Relaxed structures from a DFT study of Sb on Ir's site at the 1/2⟨110⟩ 60° dislocation in Ir (Fm-3m)

They can include metastable forms and reference structures, such as a clean host or a free molecule. Learned potentials proposed many of the starting structures, and made any amorphous part.

The defect in the dipole's cell (Ir629Sb), relaxed in PBEsol with the first 417 atoms held:
630
Lattice="41.2196 0 -0.6772 1.2199 26.5685 0.7014 0 0 8.1259" pbc="T T T"
Ir 34.02 0.874 -0.262
Ir 29.19 1.041 -0.292
Ir 24.336 1.26 -0.314
Ir 38.848 0.854 -0.192
Ir 35.643 3.057 -0.193
Ir 30.854 3.17 -0.224
Ir 26.027 3.374 -0.24
Ir 32.51 5.323 -0.163
Ir 27.737 5.492 -0.171
Ir 22.82 5.698 -0.175
Ir 40.429 3.069 -0.131
Ir 37.247 5.254 -0.142
Ir 24.94 7.872 -0.109
Ir 20.484 8.04 -0.073
Ir 26.536 10.019 -0.053
Ir 16.011 7.983 0.024
Ir 21.998 10.23 -0.01
Ir 23.564 12.403 0.025
Ir 17.475 10.246 0.074
Ir 19.005 12.484 0.07
Ir 15.953 14.682 0.139
Ir 20.551 14.695 0.09
Ir 22.118 16.889 0.12
Ir 12.946 10.178 0.213
Ir 14.444 12.432 0.158
Ir 11.351 14.57 0.23
Ir 23.715 19.074 0.159
Ir 25.382 21.24 0.206
Ir 11.497 7.925 0.259
Ir 9.859 12.287 0.304
Ir 27.056 23.379 0.269
Ir 28.732 25.497 0.338
Ir 23.893 25.694 0.313
Ir 8.376 9.992 0.387
Ir 5.27 12.09 0.448
Ir 6.76 14.384 0.36
Ir 2.274 7.549 0.544
Ir 6.922 7.704 0.468
Ir 3.773 9.811 0.503
Ir 2.463 0.949 0.604
Ir 3.997 3.19 0.607
Ir 0.762 5.301 0.563
Ir 5.506 5.436 0.586
Ir 7.292 1.122 0.678
Ir 8.803 3.365 0.669
Ir 10.305 5.602 0.677
Ir 12.145 1.304 0.775
Ir 17.028 1.386 0.948
Ir 13.699 3.519 0.879
Ir 21.9 1.357 1.022
Ir 18.641 3.585 1.041
Ir 36.431 0.846 1.119
Ir 31.609 0.943 1.074
Ir 26.766 1.15 1.052
Ir 33.252 3.097 1.143
Ir 28.447 3.265 1.122
Ir 23.597 3.489 1.104
Ir 15.245 5.711 1.092
Ir 38.034 3.048 1.187
Ir 34.88 5.274 1.2
Ir 39.614 5.263 1.228
Ir 30.131 5.398 1.186
Ir 25.317 5.599 1.183
Ir 20.22 5.746 1.175
Ir 27.206 7.746 1.238
Ir 18.258 8.008 1.315
Ir 22.705 7.995 1.259
Ir 24.265 10.141 1.319
Ir 2.131 25.277 1.271
Ir 19.733 10.259 1.379
Ir 21.284 12.469 1.398
Ir 22.851 14.649 1.43
Ir 5.482 23.209 1.39
Ir 6.988 25.452 1.382
Ir 13.752 7.978 1.495
Ir 15.216 10.219 1.49
Ir 16.726 12.467 1.462
Ir 13.652 14.636 1.533
Ir 18.251 14.704 1.465
Ir 24.428 16.827 1.468
Ir 15.171 16.891 1.512
Ir 19.802 16.921 1.481
Ir 12.038 19.034 1.535
Ir 16.707 19.131 1.51
Ir 21.382 19.122 1.511
Ir 8.789 21.141 1.481
Ir 13.537 21.285 1.504
Ir 18.272 21.353 1.531
Ir 10.291 23.387 1.456
Ir 15.081 23.522 1.514
Ir 11.82 25.629 1.454
Ir 12.154 12.372 1.579
Ir 9.054 14.484 1.645
Ir 10.546 16.768 1.584
Ir 7.398 18.868 1.626
Ir 23.007 21.306 1.554
Ir 24.653 23.467 1.613
Ir 19.867 23.557 1.579
Ir 16.652 25.742 1.564
Ir 21.483 25.749 1.647
Ir 9.222 7.81 1.74
Ir 10.664 10.097 1.656
Ir 7.565 12.187 1.735
Ir 5.95 16.577 1.71
Ir 26.309 25.604 1.682
Ir 6.079 9.893 1.807
Ir 0.049 0.886 1.904
Ir 1.602 3.119 1.934
Ir 3.131 5.362 1.928
Ir 4.603 7.618 1.871
Ir 4.875 1.031 1.997
Ir 6.399 3.274 1.99
Ir 7.892 5.521 1.958
Ir 9.719 1.218 2.072
Ir 11.224 3.461 2.081
Ir 14.583 1.353 2.225
Ir 19.468 1.397 2.347
Ir 16.165 3.555 2.34
Ir 12.782 5.647 2.277
Ir 34.02 0.874 2.447
Ir 29.19 1.041 2.416
Ir 24.336 1.26 2.395
Ir 21.138 3.581 2.435
Ir 38.848 0.854 2.517
Ir 35.643 3.057 2.515
Ir 30.854 3.17 2.485
Ir 26.027 3.374 2.469
Ir 32.51 5.323 2.546
Ir 27.737 5.492 2.538
Ir 17.706 5.741 2.507
Ir 22.82 5.698 2.534
Ir 40.429 3.069 2.577
Ir 37.247 5.254 2.567
Ir 24.94 7.872 2.6
Ir 20.484 8.04 2.636
Ir 16.011 7.983 2.732
Ir 26.536 10.019 2.656
Ir 21.998 10.23 2.698
Ir 23.564 12.403 2.733
Ir 4.559 25.355 2.693
Ir 17.475 10.246 2.783
Ir 19.005 12.484 2.778
Ir 15.953 14.682 2.848
Ir 20.551 14.695 2.799
Ir 17.486 16.921 2.847
Ir 22.118 16.889 2.828
Ir 6.395 21.055 2.807
Ir 11.166 21.22 2.848
Ir 7.888 23.301 2.78
Ir 12.688 23.464 2.837
Ir 9.407 25.544 2.772
Ir 12.946 10.178 2.922
Ir 14.444 12.432 2.867
Ir 11.351 14.57 2.938
Ir 12.857 16.839 2.896
Ir 9.711 18.96 2.923
Ir 14.371 19.093 2.871
Ir 19.045 19.142 2.863
Ir 23.715 19.074 2.867
Ir 25.382 21.24 2.915
Ir 15.905 21.333 2.87
Ir 20.639 21.343 2.898
Ir 17.475 23.554 2.904
Ir 14.233 25.7 2.857
Ir 11.497 7.925 2.968
Ir 9.859 12.287 3.013
Ir 8.244 16.68 2.993
Ir 27.056 23.379 2.977
Ir 22.258 23.529 2.953
Ir 28.732 25.497 3.046
Ir 23.893 25.694 3.022
Ir 19.07 25.762 2.969
Ir 8.376 9.992 3.096
Ir 6.76 14.384 3.069
Ir 6.922 7.704 3.177
Ir 3.773 9.811 3.212
Ir 5.27 12.09 3.156
Ir 2.463 0.949 3.312
Ir 3.997 3.19 3.316
Ir 0.762 5.301 3.272
Ir 5.506 5.436 3.295
Ir 2.274 7.549 3.253
Ir 7.292 1.122 3.386
Ir 8.803 3.365 3.377
Ir 10.305 5.602 3.386
Ir 12.145 1.304 3.484
Ir 13.699 3.519 3.587
Ir 17.028 1.386 3.657
Ir 21.9 1.357 3.731
Ir 18.641 3.585 3.749
Ir 36.431 0.846 3.828
Ir 31.609 0.943 3.783
Ir 26.766 1.15 3.761
Ir 28.447 3.265 3.831
Ir 23.597 3.489 3.813
Ir 15.245 5.711 3.801
Ir 38.034 3.048 3.895
Ir 33.252 3.097 3.852
Ir 34.88 5.274 3.908
Ir 39.614 5.263 3.937
Ir 30.131 5.398 3.894
Ir 25.317 5.599 3.892
Ir 20.22 5.746 3.883
Ir 27.206 7.746 3.947
Ir 18.258 8.008 4.023
Ir 22.705 7.995 3.968
Ir 24.265 10.141 4.028
Ir 2.131 25.277 3.98
Ir 19.733 10.259 4.088
Ir 21.284 12.469 4.106
Ir 22.851 14.649 4.139
Ir 5.482 23.209 4.098
Ir 6.988 25.452 4.091
Ir 13.752 7.978 4.203
Ir 15.216 10.219 4.199
Ir 16.726 12.467 4.17
Ir 13.652 14.636 4.241
Ir 18.251 14.704 4.174
Ir 24.428 16.827 4.177
Ir 15.171 16.891 4.221
Ir 19.802 16.921 4.19
Ir 12.038 19.034 4.244
Ir 16.707 19.132 4.218
Ir 21.382 19.122 4.219
Ir 8.789 21.141 4.19
Ir 13.537 21.285 4.213
Ir 18.272 21.353 4.239
Ir 10.291 23.387 4.164
Ir 15.081 23.522 4.222
Ir 11.82 25.629 4.163
Ir 12.154 12.372 4.288
Ir 10.546 16.768 4.292
Ir 7.398 18.868 4.335
Ir 23.007 21.306 4.263
Ir 24.653 23.467 4.322
Ir 19.867 23.557 4.287
Ir 16.652 25.742 4.273
Ir 9.222 7.81 4.449
Ir 10.664 10.097 4.365
Ir 7.565 12.187 4.444
Ir 9.054 14.484 4.353
Ir 5.95 16.577 4.419
Ir 26.309 25.604 4.39
Ir 21.483 25.749 4.355
Ir 6.079 9.893 4.516
Ir 0.049 0.886 4.613
Ir 1.602 3.119 4.642
Ir 3.131 5.362 4.637
Ir 4.603 7.618 4.579
Ir 4.875 1.031 4.705
Ir 6.399 3.274 4.699
Ir 7.892 5.521 4.667
Ir 9.719 1.218 4.78
Ir 11.224 3.461 4.79
Ir 14.583 1.353 4.933
Ir 16.165 3.555 5.048
Ir 12.782 5.647 4.985
Ir 29.19 1.041 5.125
Ir 24.336 1.26 5.103
Ir 19.468 1.397 5.056
Ir 21.138 3.581 5.144
Ir 34.02 0.874 5.156
Ir 38.848 0.854 5.226
Ir 35.643 3.057 5.224
Ir 30.854 3.17 5.194
Ir 26.027 3.374 5.178
Ir 27.737 5.492 5.246
Ir 17.706 5.741 5.216
Ir 22.82 5.698 5.243
Ir 40.429 3.069 5.286
Ir 32.51 5.323 5.254
Ir 37.247 5.254 5.275
Ir 24.94 7.872 5.308
Ir 20.484 8.04 5.344
Ir 16.011 7.983 5.441
Ir 26.536 10.019 5.365
Ir 21.998 10.23 5.407
Ir 23.564 12.403 5.442
Ir 4.559 25.355 5.402
Ir 17.475 10.246 5.492
Ir 19.005 12.484 5.487
Ir 20.551 14.695 5.508
Ir 22.118 16.889 5.537
Ir 6.395 21.055 5.516
Ir 7.888 23.301 5.489
Ir 12.688 23.464 5.546
Ir 9.407 25.544 5.481
Ir 12.946 10.178 5.63
Ir 14.444 12.432 5.576
Ir 11.351 14.57 5.647
Ir 15.953 14.682 5.556
Ir 12.857 16.839 5.605
Ir 17.486 16.921 5.556
Ir 9.711 18.96 5.631
Ir 14.371 19.093 5.58
Ir 19.045 19.142 5.572
Ir 23.715 19.074 5.576
Ir 11.166 21.22 5.557
Ir 25.382 21.24 5.623
Ir 15.905 21.333 5.579
Ir 20.639 21.343 5.607
Ir 17.475 23.554 5.613
Ir 14.233 25.7 5.565
Ir 11.497 7.925 5.676
Ir 9.859 12.287 5.722
Ir 8.244 16.68 5.702
Ir 27.056 23.379 5.686
Ir 22.258 23.529 5.662
Ir 23.893 25.694 5.73
Ir 19.07 25.762 5.678
Ir 8.376 9.992 5.804
Ir 6.76 14.384 5.778
Ir 28.732 25.497 5.755
Ir 6.922 7.704 5.885
Ir 3.773 9.811 5.921
Ir 5.27 12.09 5.865
Ir 2.463 0.949 6.021
Ir 3.997 3.19 6.024
Ir 0.762 5.301 5.981
Ir 5.506 5.436 6.003
Ir 2.274 7.549 5.961
Ir 7.292 1.122 6.095
Ir 8.803 3.365 6.086
Ir 10.305 5.602 6.094
Ir 12.145 1.304 6.192
Ir 13.699 3.519 6.296
Ir 17.028 1.386 6.366
Ir 21.9 1.357 6.439
Ir 36.431 0.846 6.537
Ir 31.609 0.943 6.492
Ir 26.766 1.15 6.47
Ir 28.447 3.265 6.539
Ir 23.597 3.489 6.521
Ir 18.641 3.585 6.458
Ir 15.245 5.711 6.509
Ir 38.034 3.048 6.604
Ir 33.252 3.097 6.561
Ir 34.88 5.274 6.617
Ir 39.614 5.263 6.645
Ir 30.131 5.398 6.603
Ir 25.317 5.599 6.6
Ir 20.22 5.746 6.592
Ir 27.206 7.746 6.655
Ir 18.258 8.008 6.732
Ir 22.705 7.995 6.677
Ir 24.265 10.141 6.737
Ir 2.131 25.277 6.689
Ir 19.733 10.259 6.796
Ir 21.284 12.469 6.815
Ir 22.851 14.649 6.848
Ir 5.482 23.209 6.807
Ir 6.988 25.452 6.799
Ir 13.752 7.978 6.912
Ir 15.216 10.219 6.908
Ir 16.726 12.467 6.879
Ir 18.251 14.704 6.882
Ir 24.428 16.827 6.886
Ir 15.171 16.891 6.929
Ir 19.802 16.921 6.899
Ir 16.707 19.132 6.927
Ir 21.382 19.122 6.928
Ir 8.789 21.141 6.899
Ir 13.537 21.285 6.922
Ir 18.272 21.353 6.948
Ir 10.291 23.387 6.873
Ir 15.081 23.522 6.931
Ir 11.82 25.629 6.871
Ir 12.154 12.372 6.997
Ir 13.652 14.636 6.95
Ir 10.546 16.768 7.001
Ir 7.398 18.868 7.043
Ir 12.038 19.034 6.952
Ir 23.007 21.306 6.971
Ir 24.653 23.467 7.03
Ir 19.867 23.557 6.996
Ir 16.652 25.742 6.982
Ir 10.664 10.097 7.074
Ir 9.054 14.484 7.062
Ir 5.95 16.577 7.128
Ir 26.309 25.604 7.099
Ir 21.483 25.749 7.064
Ir 9.222 7.81 7.158
Ir 6.079 9.893 7.224
Ir 7.565 12.187 7.153
Ir 0.049 0.886 7.322
Ir 3.131 5.362 7.346
Ir 4.603 7.618 7.288
Ir 4.875 1.031 7.414
Ir 1.602 3.119 7.351
Ir 6.399 3.274 7.407
Ir 7.892 5.521 7.376
Ir 9.719 1.218 7.489
Ir 11.224 3.461 7.498
Ir 14.583 1.353 7.642
Ir 12.782 5.647 7.694
Ir 19.468 1.397 7.765
Ir 16.165 3.555 7.757
Ir 21.138 3.581 7.852
Ir 17.706 5.741 7.925
Ir 4.559 25.355 8.11
Ir 6.395 21.055 8.225
Ir 7.888 23.301 8.198
Ir 9.407 25.544 8.19
Ir 12.857 16.839 8.313
Ir 17.486 16.921 8.265
Ir 9.711 18.96 8.34
Ir 14.371 19.093 8.289
Ir 19.045 19.142 8.28
Ir 11.166 21.22 8.266
Ir 15.905 21.333 8.287
Ir 20.639 21.343 8.316
Ir 12.688 23.464 8.254
Ir 17.475 23.554 8.321
Ir 14.233 25.7 8.274
Ir 8.244 16.68 8.411
Ir 22.258 23.529 8.371
Ir 19.07 25.762 8.387
Ir 34.147 7.497 -0.12
Ir 38.823 7.466 -0.117
Ir 29.502 7.64 -0.12
Ir 35.733 9.69 -0.087
Ir 40.367 9.701 -0.113
Ir 31.114 9.809 -0.074
Ir 37.292 11.893 -0.069
Ir 38.819 14.136 -0.06
Ir 40.342 16.38 -0.08
Ir 41.805 18.628 -0.056
Ir 32.684 11.963 -0.036
Ir 28.116 12.179 -0.008
Ir 34.251 14.117 -0.004
Ir 29.704 14.345 0.034
Sb 35.818 16.377 0.023
Ir 25.144 14.57 0.064
Ir 31.275 16.502 0.084
Ir 26.723 16.739 0.108
Ir 32.845 18.639 0.145
Ir 37.325 18.659 0.108
Ir 28.332 18.902 0.16
Ir 35.253 20.9 0.222
Ir 30.182 21.046 0.212
Ir 40.245 20.887 0.27
Ir 36.845 23.035 0.347
Ir 31.9 23.155 0.289
Ir 3.664 16.477 0.445
Ir 38.471 25.22 0.43
Ir 33.594 25.284 0.367
Ir 2.172 14.21 0.513
Ir 41.785 23.076 0.466
Ir 0.671 11.952 0.55
Ir 36.484 7.467 1.237
Ir 41.16 7.495 1.233
Ir 31.816 7.554 1.233
Ir 33.419 9.728 1.276
Ir 38.053 9.675 1.254
Ir 28.817 9.902 1.288
Ir 34.99 11.913 1.307
Ir 39.589 11.914 1.26
Ir 30.397 12.07 1.334
Ir 36.548 14.091 1.337
Ir 41.102 14.161 1.25
Ir 38.092 16.364 1.34
Ir 3.972 20.986 1.342
Ir 25.84 12.298 1.362
Ir 31.98 14.232 1.373
Ir 27.427 14.462 1.405
Ir 33.524 16.409 1.438
Ir 39.554 18.623 1.402
Ir 29.002 16.628 1.452
Ir 35.046 18.659 1.52
Ir 30.603 18.78 1.511
Ir 26.032 19 1.514
Ir 32.654 20.936 1.571
Ir 37.782 20.878 1.598
Ir 27.772 21.152 1.566
Ir 29.473 23.272 1.632
Ir 39.328 23.048 1.744
Ir 34.342 23.06 1.662
Ir 36.029 25.225 1.747
Ir 31.161 25.385 1.705
Ir 4.466 14.287 1.793
Ir 40.915 25.245 1.847
Ir 1.462 9.746 1.893
Ir 2.972 12.011 1.858
Ir 1.39 16.41 1.881
Ir 2.84 18.654 1.851
Ir 1.481 20.938 2.424
Ir 34.147 7.497 2.589
Ir 38.823 7.466 2.594
Ir 29.501 7.64 2.589
Ir 35.732 9.684 2.621
Ir 40.368 9.699 2.594
Ir 31.112 9.806 2.635
Ir 37.295 11.883 2.643
Ir 40.348 16.379 2.628
Ir 32.691 11.978 2.673
Ir 28.116 12.179 2.701
Ir 38.823 14.133 2.651
Ir 34.263 14.158 2.707
Ir 29.703 14.343 2.743
Ir 41.808 18.633 2.654
Ir 3.047 23.115 2.666
Ir 25.144 14.569 2.772
Ir 35.81 16.368 2.757
Ir 31.265 16.507 2.799
Ir 26.723 16.739 2.819
Ir 37.3 18.59 2.795
Ir 32.832 18.643 2.865
Ir 28.329 18.901 2.868
Ir 35.266 20.915 2.946
Ir 30.183 21.047 2.922
Ir 40.242 20.882 2.982
Ir 31.9 23.156 2.998
Ir 5.107 18.754 3.079
Ir 36.855 23.042 3.058
Ir 38.472 25.222 3.138
Ir 33.593 25.286 3.075
Ir 2.174 14.21 3.221
Ir 3.664 16.476 3.154
Ir 41.782 23.074 3.175
Ir 0.672 11.951 3.257
Ir 36.485 7.464 3.946
Ir 41.16 7.496 3.942
Ir 31.818 7.556 3.942
Ir 33.419 9.733 3.983
Ir 38.05 9.684 3.964
Ir 28.817 9.903 3.997
Ir 34.992 11.92 4.012
Ir 39.596 11.913 3.968
Ir 30.399 12.071 4.042
Ir 36.545 14.123 4.035
Ir 41.107 14.153 3.956
Ir 38.081 16.359 4.04
Ir 25.839 12.299 4.071
Ir 31.981 14.237 4.082
Ir 27.426 14.465 4.114
Ir 33.547 16.406 4.125
Ir 39.544 18.616 4.107
Ir 3.972 20.984 4.051
Ir 29.013 16.626 4.163
Ir 35.068 18.608 4.193
Ir 30.598 18.785 4.222
Ir 26.032 19.002 4.223
Ir 32.673 20.943 4.279
Ir 37.775 20.868 4.298
Ir 27.772 21.152 4.274
Ir 29.473 23.272 4.341
Ir 34.351 23.063 4.369
Ir 31.159 25.385 4.413
Ir 4.466 14.286 4.501
Ir 39.324 23.047 4.452
Ir 36.029 25.228 4.456
Ir 1.462 9.747 4.602
Ir 2.972 12.011 4.567
Ir 1.379 16.41 4.592
Ir 2.842 18.651 4.559
Ir 40.91 25.243 4.555
Ir 1.482 20.936 5.131
Ir 34.148 7.497 5.298
Ir 38.822 7.467 5.299
Ir 29.501 7.639 5.297
Ir 35.733 9.685 5.33
Ir 40.368 9.7 5.304
Ir 31.112 9.806 5.343
Ir 37.298 11.877 5.336
Ir 38.828 14.127 5.349
Ir 40.353 16.376 5.328
Ir 32.691 11.978 5.383
Ir 28.115 12.179 5.41
Ir 34.263 14.157 5.417
Ir 35.821 16.356 5.416
Ir 41.803 18.631 5.363
Ir 3.048 23.115 5.374
Ir 29.702 14.343 5.453
Ir 25.143 14.569 5.482
Ir 31.27 16.506 5.502
Ir 26.723 16.739 5.524
Ir 37.297 18.593 5.525
Ir 32.841 18.642 5.558
Ir 28.329 18.901 5.579
Ir 35.254 20.913 5.64
Ir 30.184 21.046 5.63
Ir 40.243 20.886 5.689
Ir 31.901 23.156 5.706
Ir 5.106 18.754 5.788
Ir 36.845 23.041 5.761
Ir 38.467 25.22 5.847
Ir 33.594 25.286 5.784
Ir 2.173 14.21 5.931
Ir 3.664 16.475 5.859
Ir 41.784 23.075 5.883
Ir 0.671 11.951 5.968
Ir 36.484 7.466 6.655
Ir 41.159 7.496 6.651
Ir 31.817 7.554 6.651
Ir 33.419 9.729 6.69
Ir 38.052 9.676 6.676
Ir 28.817 9.902 6.706
Ir 34.991 11.913 6.719
Ir 39.59 11.913 6.679
Ir 30.397 12.07 6.749
Ir 36.557 14.075 6.712
Ir 41.102 14.161 6.668
Ir 38.103 16.354 6.723
Ir 25.84 12.298 6.78
Ir 31.98 14.23 6.791
Ir 27.427 14.462 6.823
Ir 33.529 16.399 6.825
Ir 39.548 18.621 6.814
Ir 3.973 20.985 6.76
Ir 29.002 16.629 6.872
Ir 35.06 18.64 6.9
Ir 30.605 18.779 6.927
Ir 26.031 19.001 6.932
Ir 32.659 20.937 6.987
Ir 37.781 20.888 6.992
Ir 27.772 21.152 6.983
Ir 29.474 23.273 7.05
Ir 34.342 23.061 7.082
Ir 31.16 25.385 7.122
Ir 4.466 14.287 7.21
Ir 39.329 23.05 7.162
Ir 36.028 25.224 7.165
Ir 1.462 9.746 7.311
Ir 2.972 12.011 7.276
Ir 1.389 16.41 7.302
Ir 2.84 18.653 7.267
Ir 40.914 25.245 7.264
Ir 1.483 20.936 7.841
Ir 3.049 23.115 8.082
Ir 5.106 18.754 8.497
